Relaxed structures from a DFT study of Ge on Si's site at the intrinsic stacking fault on (111) in Si (Fd-3m)

They can include metastable forms, forms that only their symmetry keeps from distorting, and reference structures, such as a clean host or a free molecule. Many lattices were held, and may come from another functional. Learned potentials proposed many of the starting structures, and made any amorphous part.

A periodic cell with the fault and a point defect at one site (1 Ge and 191 Si atoms), relaxed in r2SCAN:
192
Lattice="11.54 -6.6626 0 0 13.3252 0 0 0 25.1684" pbc="T T T"
Si 5.771 -3.331 2.333
Si 9.613 -3.323 2.334
Ge 0 0.001 2.332
Si 3.854 0 2.334
Si 7.693 0.001 2.333
Si 1.927 3.34 2.334
Si 5.769 3.331 2.333
Si 9.612 3.326 2.334
Si 0 6.665 2.334
Si 3.847 6.663 2.333
Si 7.685 6.663 2.334
Si 1.928 9.988 2.334
Si 7.694 -4.441 3.119
Si 1.952 -1.126 3.13
Si 5.775 -1.111 3.119
Si 9.616 -1.104 3.119
Si 3.846 2.221 3.119
Si 7.69 2.218 3.119
Si 0 2.255 3.13
Si 9.588 5.537 3.13
Si 1.925 5.558 3.119
Si 5.765 5.551 3.119
Si 0 8.885 3.119
Si 3.85 8.881 3.119
Si 7.693 -4.441 5.475
Si 1.928 -1.112 5.481
Si 5.771 -1.11 5.475
Si 9.616 -1.109 5.475
Si 0 2.227 5.481
Si 3.847 2.222 5.475
Si 7.692 2.221 5.475
Si 1.923 5.554 5.475
Si 5.769 5.553 5.475
Si 9.612 5.55 5.481
Si 0 8.884 5.475
Si 3.847 8.884 5.475
Si 9.616 -5.551 6.259
Si 3.85 -2.222 6.264
Si 7.694 -2.22 6.26
Si 1.924 1.112 6.259
Si 5.77 1.111 6.26
Si 9.616 1.112 6.26
Si 0 4.447 6.264
Si 3.846 4.443 6.26
Si 7.69 4.441 6.264
Si 1.924 7.774 6.26
Si 5.77 7.774 6.26
Si 0 11.105 6.259
Si 9.617 -5.552 8.613
Si 3.848 -2.221 8.617
Si 7.694 -2.22 8.614
Si 1.923 1.111 8.613
Si 5.769 1.111 8.614
Si 9.616 1.111 8.614
Si 0 4.445 8.617
Si 3.846 4.442 8.614
Si 7.691 4.441 8.617
Si 1.923 7.774 8.614
Si 5.77 7.773 8.614
Si 0 11.105 8.613
Si 5.772 -3.331 9.404
Si 9.617 -3.331 9.402
Si 0 0.001 9.402
Si 3.847 0.001 9.402
Si 7.693 0.001 9.402
Si 1.923 3.332 9.402
Si 5.768 3.331 9.404
Si 9.616 3.332 9.402
Si 0 6.665 9.404
Si 3.847 6.663 9.402
Si 7.693 6.663 9.402
Si 1.924 9.995 9.402
Si 5.771 -3.331 11.775
Si 9.617 -3.33 11.774
Si 0 0.001 11.774
Si 3.847 0.001 11.774
Si 7.694 0.001 11.774
Si 1.924 3.332 11.774
Si 5.77 3.332 11.775
Si 9.617 3.332 11.774
Si 0 6.664 11.775
Si 3.847 6.664 11.774
Si 7.694 6.664 11.774
Si 1.923 9.995 11.774
Si 9.617 -5.551 12.566
Si 3.846 -2.22 12.565
Si 7.693 -2.22 12.566
Si 1.923 1.111 12.566
Si 5.77 1.111 12.566
Si 9.616 1.111 12.566
Si 0 4.442 12.566
Si 3.846 4.443 12.566
Si 7.693 4.443 12.566
Si 1.924 7.774 12.566
Si 5.77 7.774 12.566
Si 0 11.105 12.566
Si 9.617 -5.551 14.938
Si 3.846 -2.219 14.937
Si 7.693 -2.22 14.938
Si 1.923 1.112 14.938
Si 5.77 1.111 14.938
Si 9.617 1.111 14.938
Si 0 4.442 14.937
Si 3.847 4.443 14.938
Si 7.694 4.443 14.937
Si 1.924 7.774 14.938
Si 5.77 7.774 14.938
Si 0 11.106 14.938
Si 5.77 -3.33 15.725
Si 9.617 -3.33 15.726
Si 0 0.001 15.727
Si 3.847 0.001 15.726
Si 7.694 0.001 15.727
Si 1.924 3.333 15.726
Si 5.771 3.333 15.726
Si 9.617 3.333 15.726
Si 0 6.663 15.726
Si 3.847 6.664 15.727
Si 7.694 6.664 15.726
Si 1.924 9.995 15.726
Si 5.769 -3.33 18.079
Si 9.616 -3.33 18.08
Si 0 0.001 18.08
Si 3.847 0.001 18.08
Si 7.693 0.001 18.08
Si 1.923 3.333 18.08
Si 5.771 3.333 18.079
Si 9.617 3.332 18.08
Si 0 6.663 18.079
Si 3.847 6.664 18.08
Si 7.693 6.664 18.08
Si 1.923 9.995 18.08
Si 7.692 -4.44 18.862
Si 1.924 -1.109 18.864
Si 5.77 -1.109 18.864
Si 9.617 -1.109 18.865
Si 0 2.222 18.864
Si 3.848 2.223 18.862
Si 7.694 2.222 18.865
Si 1.923 5.553 18.865
Si 5.77 5.554 18.864
Si 9.617 5.553 18.864
Si 0 8.883 18.862
Si 3.847 8.885 18.864
Si 7.691 -4.439 21.216
Si 1.923 -1.109 21.219
Si 5.77 -1.109 21.22
Si 9.616 -1.109 21.22
Si 0 2.223 21.219
Si 3.849 2.224 21.216
Si 7.693 2.222 21.22
Si 1.923 5.553 21.22
Si 5.77 5.554 21.22
Si 9.616 5.553 21.219
Si 0 8.882 21.216
Si 3.846 8.885 21.22
Si 9.614 -5.549 22
Si 3.847 -2.22 22.005
Si 7.693 -2.219 22.005
Si 1.926 1.113 22
Si 5.77 1.112 22.005
Si 9.617 1.112 22.005
Si 0 4.443 22.005
Si 3.847 4.443 22.005
Si 7.693 4.443 22.005
Si 1.923 7.774 22.005
Si 5.77 7.775 22.005
Si 0 11.102 22
Si 9.612 -5.549 24.353
Si 3.847 -2.22 24.36
Si 7.693 -2.22 24.361
Si 1.927 1.114 24.353
Si 5.77 1.111 24.36
Si 9.616 1.112 24.361
Si 0 4.444 24.361
Si 3.846 4.443 24.361
Si 7.692 4.442 24.361
Si 1.923 7.775 24.361
Si 5.77 7.774 24.36
Si 0 11.101 24.353
Si 5.771 -3.33 25.146
Si 9.617 -3.33 25.146
Si 0 0.001 25.109
Si 3.847 0 25.146
Si 7.693 0.001 25.146
Si 1.923 3.333 25.146
Si 5.769 3.332 25.146
Si 9.616 3.333 25.146
Si 0 6.665 25.146
Si 3.847 6.664 25.146
Si 7.693 6.663 25.146
Si 1.924 9.996 25.146

A periodic cell with the fault and a point defect at one site (1 Ge and 191 Si atoms), relaxed in r2SCAN:
192
Lattice="11.54 -6.6626 0 0 13.3252 0 0 0 25.1684" pbc="T T T"
Si 5.769 -3.331 2.334
Si 9.615 -3.331 2.335
Si 3.846 0.002 2.334
Si 7.693 0 2.335
Si 1.924 3.332 2.335
Si 5.771 3.332 2.334
Si 9.617 3.332 2.334
Si 0 6.662 2.334
Si 3.847 6.664 2.335
Si 7.693 6.664 2.335
Si 1.922 9.995 2.334
Si 0 0.001 2.37
Si 7.693 -4.44 3.12
Si 1.927 -1.112 3.127
Si 5.769 -1.11 3.12
Si 9.617 -1.11 3.12
Si 0 2.226 3.126
Si 3.848 2.222 3.119
Si 7.694 2.221 3.119
Si 1.924 5.553 3.119
Si 5.77 5.553 3.12
Si 9.612 5.551 3.127
Si 0 8.883 3.12
Si 3.846 8.885 3.119
Si 7.692 -4.441 5.476
Si 1.925 -1.111 5.481
Si 5.769 -1.11 5.475
Si 9.616 -1.11 5.476
Si -0.001 2.226 5.48
Si 3.847 2.222 5.475
Si 7.693 2.221 5.475
Si 1.923 5.553 5.475
Si 5.77 5.553 5.476
Si 9.613 5.552 5.481
Si 0 8.884 5.475
Si 3.846 8.884 5.475
Si 9.616 -5.55 6.261
Si 3.848 -2.221 6.263
Si 7.693 -2.22 6.26
Si 1.923 1.112 6.26
Si 5.77 1.111 6.26
Si 9.617 1.111 6.26
Si 0 4.446 6.263
Si 3.847 4.442 6.26
Si 7.691 4.441 6.263
Si 1.923 7.774 6.26
Si 5.769 7.774 6.26
Si -0.001 11.105 6.26
Si 9.615 -5.551 8.614
Si 3.847 -2.221 8.616
Si 7.693 -2.221 8.614
Si 1.923 1.111 8.613
Si 5.769 1.111 8.613
Si 9.616 1.111 8.614
Si -0.001 4.444 8.616
Si 3.846 4.442 8.614
Si 7.691 4.442 8.616
Si 1.923 7.774 8.613
Si 5.769 7.774 8.614
Si -0.001 11.105 8.614
Si 5.77 -3.331 9.404
Si 9.616 -3.33 9.403
Si -0.001 0.001 9.401
Si 3.846 0.001 9.402
Si 7.693 0.001 9.402
Si 1.923 3.332 9.402
Si 5.769 3.331 9.403
Si 9.616 3.332 9.402
Si 0 6.664 9.403
Si 3.846 6.663 9.402
Si 7.692 6.663 9.403
Si 1.923 9.995 9.402
Si 5.771 -3.331 11.775
Si 9.617 -3.331 11.775
Si 0 0.001 11.773
Si 3.847 0.001 11.774
Si 7.693 0 11.774
Si 1.924 3.332 11.774
Si 5.769 3.331 11.775
Si 9.616 3.332 11.774
Si 0 6.664 11.775
Si 3.847 6.664 11.774
Si 7.693 6.663 11.775
Si 1.923 9.995 11.774
Si 9.617 -5.552 12.566
Si 3.846 -2.22 12.565
Si 7.693 -2.22 12.567
Si 1.923 1.111 12.565
Si 5.77 1.11 12.566
Si 9.616 1.111 12.566
Si 0 4.443 12.565
Si 3.846 4.443 12.566
Si 7.693 4.442 12.565
Si 1.923 7.774 12.566
Si 5.77 7.773 12.567
Si -0.001 11.105 12.565
Si 9.617 -5.552 14.938
Si 3.847 -2.22 14.937
Si 7.694 -2.22 14.939
Si 1.923 1.111 14.937
Si 5.77 1.111 14.938
Si 9.617 1.111 14.938
Si 0 4.442 14.937
Si 3.847 4.443 14.938
Si 7.694 4.443 14.937
Si 1.924 7.774 14.938
Si 5.77 7.774 14.939
Si 0 11.105 14.937
Si 5.77 -3.33 15.725
Si 9.617 -3.331 15.726
Si 0.001 0 15.726
Si 3.847 0.001 15.726
Si 7.694 0.001 15.727
Si 1.923 3.332 15.725
Si 5.771 3.333 15.725
Si 9.617 3.332 15.726
Si 0 6.663 15.725
Si 3.847 6.664 15.727
Si 7.694 6.663 15.726
Si 1.924 9.995 15.725
Si 5.769 -3.33 18.078
Si 9.617 -3.331 18.08
Si 0 0.001 18.08
Si 3.847 0.001 18.079
Si 7.693 0.001 18.08
Si 1.923 3.332 18.079
Si 5.771 3.333 18.078
Si 9.617 3.332 18.079
Si 0 6.662 18.078
Si 3.847 6.663 18.08
Si 7.693 6.663 18.08
Si 1.924 9.994 18.079
Si 7.692 -4.44 18.861
Si 1.924 -1.11 18.864
Si 5.77 -1.109 18.865
Si 9.617 -1.11 18.864
Si 0.001 2.221 18.864
Si 3.849 2.223 18.86
Si 7.694 2.222 18.864
Si 1.923 5.553 18.864
Si 5.77 5.553 18.864
Si 9.617 5.553 18.865
Si 0 8.882 18.86
Si 3.847 8.884 18.864
Si 7.689 -4.439 21.215
Si 1.924 -1.11 21.22
Si 5.77 -1.11 21.22
Si 9.617 -1.11 21.22
Si 0 2.223 21.22
Si 3.851 2.224 21.214
Si 7.694 2.221 21.219
Si 1.924 5.553 21.219
Si 5.77 5.553 21.22
Si 9.616 5.553 21.221
Si 0 8.88 21.214
Si 3.847 8.884 21.22
Si 9.612 -5.548 21.997
Si 3.847 -2.22 22.005
Si 7.694 -2.22 22.005
Si 1.928 1.114 21.998
Si 5.771 1.111 22.005
Si 9.617 1.111 22.005
Si 0.001 4.443 22.005
Si 3.847 4.443 22.005
Si 7.693 4.442 22.005
Si 1.923 7.773 22.005
Si 5.77 7.774 22.005
Si 0 11.1 21.998
Si 9.588 -5.535 24.348
Si 1.951 1.128 24.348
Si 0 11.073 24.348
Si 3.846 -2.22 24.36
Si 7.69 -2.217 24.361
Si 5.774 1.113 24.36
Si 9.615 1.106 24.36
Si 0 4.442 24.36
Si 3.851 4.446 24.36
Si 7.694 4.443 24.36
Si 1.924 7.769 24.36
Si 5.766 7.775 24.361
Si 5.769 -3.33 25.147
Si 9.612 -3.325 25.147
Ge 0.001 0.001 25.147
Si 3.854 0.001 25.146
Si 7.693 0.001 25.147
Si 1.928 3.339 25.147
Si 5.772 3.333 25.146
Si 9.614 3.325 25.146
Si 0 6.662 25.147
Si 3.847 6.663 25.147
Si 7.687 6.664 25.147
Si 1.927 9.988 25.146
